Relaxed point defects in BaSi2S5 (I-42d)

Each is one defect in a periodic cell, named by the atoms that it adds and removes. Nearby atoms may have rearranged, and its site needn't be the most stable one. Unless it was free, the lattice is the bulk crystal's, which may come from another functional.

Ag in place of one Ba atom (AgBa7S40Si16, charge +3, atomic moments summing to 1.3 μB), relaxed in HSE06:
64
Lattice="-10.4498 0 0 0 -10.4498 0 0 0 14.8317" pbc="T T T"
S -2.061 -8.69 0.041
S -9.107 -8.512 0.081
S -8.747 -1.625 0.147
Si -9.113 -10.304 1.242
S -10.33 -5.228 1.167
Si -2.108 -0.262 1.173
S -6.931 -5.65 1.319
S -3.34 -5.022 1.28
Ba -5.642 -2.671 1.852
S -3.752 -0.222 2.331
S -0.434 -10.294 2.41
Si -8.664 -5.43 2.512
Si -1.597 -5.09 2.467
S -7.497 -10.286 2.608
Ag -4.847 -6.556 2.579
S -1.826 -6.845 3.628
S -8.443 -3.631 3.641
S -1.5 -3.301 3.63
S -8.793 -7.166 3.723
S -5.234 -8.133 4.428
S -5.34 -4.817 4.824
Si -0.111 -6.897 4.908
Si -10.204 -3.489 4.865
S -5.513 -1.537 5.102
Ba -2.477 -0.417 5.37
Si -5.21 -6.637 5.912
Ba -7.762 -9.897 5.966
S -10.103 -1.774 6.008
S -0.249 -8.602 6.066
S -10.386 -5.178 6.155
Si -5.423 -3.242 6.267
S -3.393 -6.736 7.03
S -6.919 -6.941 7.143
S -3.623 -3.215 7.388
S -7.127 -3.48 7.537
Si -3.522 -5.091 8.414
Si -6.922 -5.344 8.581
S -1.834 -0.379 8.594
S -5.239 -10.333 8.792
S -8.539 -9.942 9.124
Ba -0.484 -7.867 9.149
Ba -9.972 -2.622 9.185
S -1.808 -5.051 9.574
S -8.586 -5.544 9.786
S -5.153 -5.405 9.762
Si -3.459 -0.386 9.854
Si -6.816 -10.201 10.223
S -3.684 -2.233 10.931
S -3.024 -9.256 11.232
S -7.152 -1.591 11.259
S -6.422 -8.58 11.679
S -0.327 -7.08 12.322
Si -5.341 -2.041 12.27
S -0.024 -0.047 12.349
S -10.251 -3.396 12.434
Si -4.617 -9.276 12.592
Ba -2.606 -4.838 12.703
Ba -8.006 -5.649 12.915
S -5.506 -3.754 13.429
Si -0.235 -8.747 13.491
Si -10.415 -1.737 13.647
S -4.96 -0.541 13.749
S -3.824 -7.899 14.115
S -1.822 -1.916 14.712

Ag in place of one Ba atom (AgBa7S40Si16, charge +2, atomic moments summing to 0.7 μB), relaxed in HSE06:
64
Lattice="-10.4498 0 0 0 -10.4498 0 0 0 14.8317" pbc="T T T"
S -2.05 -8.699 0.02
S -9.096 -8.519 0.027
S -8.719 -1.61 0.089
S -7.112 -5.527 1.215
S -0.108 -5.263 1.216
Si -2.039 -0.269 1.171
Si -8.972 -10.299 1.263
S -3.538 -5.086 1.453
Ba -5.86 -2.527 1.893
S -3.693 -0.268 2.31
S -0.363 -10.304 2.388
S -7.359 -10.212 2.492
Si -8.805 -5.414 2.459
Ag -5.328 -6.647 2.568
Si -1.767 -5.132 2.588
S -8.542 -3.635 3.596
S -8.857 -7.148 3.672
S -1.604 -3.328 3.716
S -1.891 -6.873 3.787
S -4.923 -8.13 4.486
Si -0.101 -6.882 4.943
S -5.147 -4.829 4.872
Si -10.254 -3.49 4.872
S -5.445 -1.551 5.141
Ba -2.454 -0.347 5.315
Ba -7.791 -9.934 5.683
Si -5.009 -6.634 5.969
S -10.117 -1.77 6.002
S -0.195 -8.586 6.109
S -10.349 -5.165 6.189
Si -5.349 -3.256 6.296
S -6.769 -7.016 7.113
S -3.268 -6.704 7.192
S -7.106 -3.533 7.481
S -3.592 -3.194 7.484
Si -6.884 -5.387 8.529
Si -3.489 -5.047 8.538
S -1.822 -0.373 8.591
S -5.221 -10.359 8.763
S -8.509 -9.949 9.03
Ba -0.488 -7.853 9.161
Ba -9.958 -2.611 9.161
S -8.575 -5.579 9.697
S -1.801 -5.005 9.728
S -5.179 -5.378 9.802
Si -3.452 -0.382 9.844
Si -6.813 -10.204 10.167
S -3.667 -2.215 10.947
S -3.038 -9.235 11.204
S -7.147 -1.588 11.217
S -6.424 -8.588 11.64
S -0.352 -7.08 12.312
Si -5.345 -2.029 12.255
S -0.061 -0.04 12.297
S -10.225 -3.377 12.4
Si -4.619 -9.259 12.576
Ba -8.005 -5.656 12.845
Ba -2.557 -4.784 12.878
S -5.513 -3.74 13.407
Si -0.225 -8.754 13.478
Si -10.377 -1.715 13.614
S -4.967 -0.523 13.725
S -3.814 -7.898 14.106
S -1.788 -1.909 14.682

Ag in place of one Ba atom (AgBa7S40Si16, charge +1), loosely relaxed in HSE06:
64
Lattice="-10.4498 0 0 0 -10.4498 0 0 0 14.8317" pbc="T T T"
S -2.058 -8.692 0.013
S -9.106 -8.541 0.016
S -8.75 -1.626 0.047
Si -8.974 -10.33 1.247
S -7.063 -5.573 1.245
S -0.027 -5.249 1.182
Si -2.068 -0.269 1.162
S -3.445 -5.045 1.346
Ba -5.784 -2.667 1.96
S -3.727 -0.279 2.286
S -0.377 -10.314 2.358
Si -8.75 -5.418 2.442
S -7.353 -10.285 2.459
Si -1.725 -5.096 2.496
Ag -5.124 -6.756 2.587
S -8.52 -3.633 3.593
S -8.837 -7.136 3.687
S -1.873 -6.811 3.737
S -1.572 -3.298 3.654
S -4.993 -8.304 4.664
Si -10.252 -3.461 4.843
Si -0.108 -6.856 4.913
S -5.208 -4.964 4.915
S -5.454 -1.642 5.129
Ba -2.521 -0.263 5.296
Ba -7.734 -9.87 5.622
Si -5.051 -6.763 6.043
S -10.124 -1.735 5.966
S -0.195 -8.564 6.084
S -10.359 -5.135 6.167
Si -5.351 -3.344 6.288
S -6.785 -7.041 7.266
S -3.286 -6.749 7.259
S -7.087 -3.548 7.529
S -3.584 -3.238 7.465
Si -6.877 -5.382 8.618
Si -3.481 -5.065 8.563
S -1.827 -0.361 8.586
S -5.227 -10.359 8.752
S -8.519 -9.952 9.012
Ba -0.46 -7.81 9.131
Ba -9.96 -2.638 9.09
S -1.788 -4.99 9.747
S -8.561 -5.539 9.805
Si -3.458 -0.37 9.836
S -5.151 -5.34 9.868
Si -6.824 -10.193 10.152
S -3.667 -2.193 10.952
S -3.053 -9.215 11.19
S -7.158 -1.578 11.196
S -6.441 -8.573 11.618
Si -5.361 -2.011 12.241
S -0.379 -7.055 12.307
S -0.075 -0.012 12.277
S -10.272 -3.355 12.351
Si -4.64 -9.25 12.557
Ba -8.105 -5.586 13.016
Ba -2.574 -4.771 12.952
S -5.539 -3.715 13.393
Si -0.239 -8.731 13.465
Si -10.407 -1.701 13.573
S -4.997 -0.506 13.714
S -3.829 -7.9 14.098
S -1.813 -1.878 14.643

Ag in place of one Ba atom (AgBa7S40Si16, atomic moments summing to 0.7 μB), relaxed in HSE06:
64
Lattice="-10.4498 0 0 0 -10.4498 0 0 0 14.8317" pbc="T T T"
S -8.842 -8.639 0.065
S -8.601 -1.691 0.06
Si -1.809 -0.198 1.143
Si -8.808 -10.39 1.286
S -7.083 -5.496 1.295
S -0.086 -5.328 1.28
S -3.527 -5.209 1.529
Ba -5.677 -2.505 1.852
S -3.484 -0.299 2.313
S -7.17 -10.281 2.51
Si -8.785 -5.392 2.527
S -0.132 -0.094 2.47
Ag -5.365 -6.744 2.611
Si -1.74 -5.202 2.65
S -8.564 -3.592 3.641
S -8.793 -7.108 3.779
S -1.639 -3.382 3.753
S -1.832 -6.914 3.89
S -4.961 -8.212 4.572
S -5.123 -4.891 4.931
Si -10.287 -3.471 4.902
Si -0.047 -6.864 5.051
S -5.342 -1.595 5.169
Ba -2.433 -0.142 5.286
Ba -7.771 -9.986 5.62
Si -5.039 -6.704 6.031
S -10.183 -1.752 6.036
S -0.109 -8.524 6.271
S -10.345 -5.117 6.258
Si -5.296 -3.292 6.338
S -6.823 -7.015 7.16
S -3.33 -6.798 7.293
S -7.092 -3.507 7.475
S -3.558 -3.272 7.563
Si -6.936 -5.36 8.534
Si -3.53 -5.126 8.621
S -1.886 -0.275 8.617
S -5.278 -0.05 8.62
S -8.638 -10.287 8.767
Ba -10.156 -2.667 9.227
Ba -0.405 -8.01 9.47
S -8.639 -5.53 9.682
S -5.261 -5.354 9.85
S -1.863 -5.121 9.838
Si -6.944 -10.373 9.947
Si -3.54 -0.194 9.854
S -3.327 -8.887 11.047
S -6.826 -8.606 11.139
S -3.606 -1.939 11.089
S -7.105 -1.669 11.159
Si -5.046 -8.757 12.332
Si -5.323 -1.715 12.348
S -10.392 -0.043 12.348
S -10.18 -3.452 12.406
S -0.156 -7.094 12.513
Ba -7.703 -5.675 12.797
Ba -2.58 -4.928 13.004
S -4.935 -7.057 13.462
S -5.399 -3.402 13.553
Si -10.307 -1.772 13.603
S -5.17 -0.015 13.611
Si -0.125 -8.814 13.676
S -1.66 -1.963 14.742
S -1.932 -8.886 14.783

Ag in place of one Ba atom (AgBa7S40Si16, charge -1), loosely relaxed in HSE06:
64
Lattice="-10.4498 0 0 0 -10.4498 0 0 0 14.8317" pbc="T T T"
S -8.597 -1.697 0.026
S -8.845 -8.652 0.053
Si -1.804 -0.21 1.138
Si -8.794 -10.412 1.271
S -7.081 -5.526 1.316
S -0.052 -5.315 1.265
S -3.456 -5.146 1.445
Ba -5.645 -2.631 1.93
S -3.485 -0.332 2.291
S -7.151 -10.351 2.478
Si -8.764 -5.395 2.506
S -0.122 -0.101 2.458
Ag -5.192 -6.825 2.576
Si -1.734 -5.168 2.583
S -8.557 -3.595 3.641
S -1.625 -3.363 3.732
S -8.806 -7.101 3.788
S -1.846 -6.868 3.86
S -5.017 -8.313 4.682
Si -10.288 -3.458 4.891
Si -0.075 -6.848 5.026
S -5.173 -4.96 4.954
S -5.362 -1.637 5.168
Ba -2.469 -0.119 5.263
Ba -7.757 -9.927 5.554
S -10.181 -1.738 6.023
Si -5.073 -6.773 6.065
S -0.136 -8.517 6.242
S -10.358 -5.106 6.25
Si -5.306 -3.337 6.331
S -6.838 -7.026 7.247
S -3.346 -6.803 7.325
S -7.089 -3.521 7.503
S -3.563 -3.286 7.551
Si -6.934 -5.359 8.59
Si -3.528 -5.123 8.637
S -1.876 -0.275 8.622
S -5.266 -0.039 8.616
S -8.633 -10.264 8.739
Ba -10.126 -2.674 9.188
Ba -0.414 -7.974 9.428
S -8.627 -5.508 9.756
Si -6.945 -10.355 9.925
S -5.246 -5.325 9.888
S -1.86 -5.095 9.852
Si -3.532 -0.191 9.853
S -3.319 -8.887 11.048
S -6.817 -8.586 11.113
S -3.62 -1.936 11.084
S -7.114 -1.652 11.133
Si -5.048 -8.75 12.321
Si -5.343 -1.716 12.339
S -10.401 -0.043 12.321
S -10.189 -3.444 12.388
S -0.179 -7.114 12.507
Ba -7.741 -5.691 12.934
Ba -2.58 -4.911 13.107
S -4.937 -7.057 13.455
S -5.429 -3.399 13.538
Si -10.308 -1.765 13.585
S -5.192 -0.011 13.59
Si -0.134 -8.832 13.67
S -1.65 -1.967 14.73
S -1.938 -8.898 14.777

Ag in place of one Ba atom (AgBa7S40Si16, charge -2, atomic moments summing to 0.4 μB), relaxed in HSE06:
64
Lattice="-10.4498 0 0 0 -10.4498 0 0 0 14.8317" pbc="T T T"
S -1.888 -8.815 0.039
Si -8.708 -10.334 1.183
S -10.354 -5.301 1.224
S -3.297 -5.038 1.228
Si -1.704 -0.142 1.213
S -6.954 -5.65 1.45
Ba -5.375 -2.775 2.127
S -7.014 -10.265 2.358
Si -1.665 -5.126 2.445
S -3.346 -0.3 2.419
Si -8.692 -5.396 2.545
S -10.41 -0.025 2.457
Ag -6.123 -7.768 2.69
S -1.586 -3.323 3.598
S -1.873 -6.828 3.728
S -8.535 -3.588 3.677
S -8.839 -7.078 3.846
S -5.244 -5.026 4.766
Si -10.325 -3.438 4.848
S -5.063 -8.347 4.945
Si -0.178 -6.843 4.994
S -5.451 -1.707 5.183
Ba -2.705 -0.075 5.531
Ba -7.789 -9.942 5.551
S -10.261 -1.721 5.986
S -0.209 -8.527 6.19
Si -5.136 -6.646 6.25
S -0.023 -5.086 6.206
Si -5.346 -3.519 6.239
S -6.968 -7.15 7.325
S -3.264 -6.959 7.359
S -3.568 -3.405 7.409
S -7.101 -3.628 7.47
Si -3.531 -5.22 8.534
Si -6.909 -5.444 8.583
S -5.218 -0.116 8.635
S -8.617 -10.348 8.713
S -1.828 -0.304 8.729
Ba -10.098 -2.79 9.082
Ba -0.357 -7.888 9.366
S -8.576 -5.495 9.849
S -1.849 -5.078 9.785
Si -6.933 -10.395 9.903
S -5.2 -5.378 9.855
Si -3.512 -0.203 9.915
S -6.848 -8.599 11.044
S -3.334 -8.866 11.059
S -3.619 -1.924 11.182
S -7.112 -1.664 11.15
S -10.444 -10.398 12.32
Si -5.098 -8.714 12.276
S -10.231 -3.353 12.363
Si -5.371 -1.669 12.394
S -0.227 -7.034 12.5
Ba -2.662 -4.828 12.926
Ba -7.825 -5.588 13.037
S -5.008 -6.999 13.375
S -5.229 -10.384 13.605
S -5.464 -3.33 13.623
Si -10.312 -1.677 13.568
Si -0.148 -8.742 13.667
S -8.799 -8.571 14.807
S -1.602 -1.876 14.779
S -8.549 -1.62 14.775

Ag in place of one Ba atom (AgBa7S40Si16, charge -3), loosely relaxed in HSE06:
64
Lattice="-10.4498 0 0 0 -10.4498 0 0 0 14.8317" pbc="T T T"
S -1.628 -1.842 0.003
S -1.869 -8.789 0.083
S -3.246 -5.067 1.14
Si -8.673 -10.329 1.167
S -10.307 -5.293 1.173
Si -1.67 -0.109 1.271
S -6.917 -5.583 1.428
Ba -5.242 -2.8 2.233
S -6.968 -10.235 2.321
Si -1.631 -5.141 2.378
S -10.35 -10.443 2.473
Si -8.66 -5.333 2.513
S -3.276 -0.255 2.529
Ag -6.026 -7.624 2.741
S -1.598 -3.335 3.523
S -8.545 -3.516 3.629
S -1.823 -6.829 3.69
S -8.784 -7.013 3.813
S -5.284 -4.967 4.835
Si -10.345 -3.39 4.791
S -5.024 -8.205 4.963
Si -0.125 -6.812 4.954
S -5.449 -1.603 5.218
Ba -7.708 -9.838 5.554
Ba -2.773 -10.275 5.741
S -10.295 -1.679 5.929
S -0.084 -8.492 6.149
S -0.018 -5.041 6.152
Si -5.295 -3.413 6.254
Si -4.959 -6.57 6.434
S -6.911 -7.072 7.319
S -3.509 -3.418 7.387
S -7.041 -3.57 7.548
S -3.142 -7.512 7.583
Si -3.72 -5.474 8.212
Si -6.923 -5.419 8.648
S -8.624 -10.397 8.693
S -5.222 -0.167 8.676
S -1.811 -0.356 8.829
Ba -10.249 -2.901 8.962
Ba -0.464 -7.867 9.299
S -1.972 -5.15 9.569
S -8.627 -5.485 9.849
Si -6.966 -10.447 9.908
S -5.181 -5.441 9.85
Si -3.523 -0.234 9.966
S -3.372 -8.909 11.133
S -6.887 -8.655 11.058
S -3.646 -1.948 11.237
S -7.136 -1.708 11.172
S -0.037 -10.405 12.332
Si -5.157 -8.758 12.31
S -10.317 -3.349 12.369
Si -5.41 -1.709 12.431
S -0.254 -7.046 12.476
Ba -2.787 -4.924 12.65
Ba -7.869 -5.568 13.014
S -5.079 -7.04 13.408
S -5.284 -10.423 13.643
Si -10.36 -1.679 13.587
Si -0.158 -8.74 13.666
S -5.488 -3.371 13.654
S -8.784 -8.573 14.771
S -8.57 -1.629 14.763
